Relaxed crystal structures

AcBi (Fm-3m), relaxed in r2SCAN:
{"group": "Fm-3m", "cell": {"a": 6.903}, "sites": [["Ac", "4a", 0, 0, 0], ["Bi", "4b", 0.5, 0.5, 0.5]]}
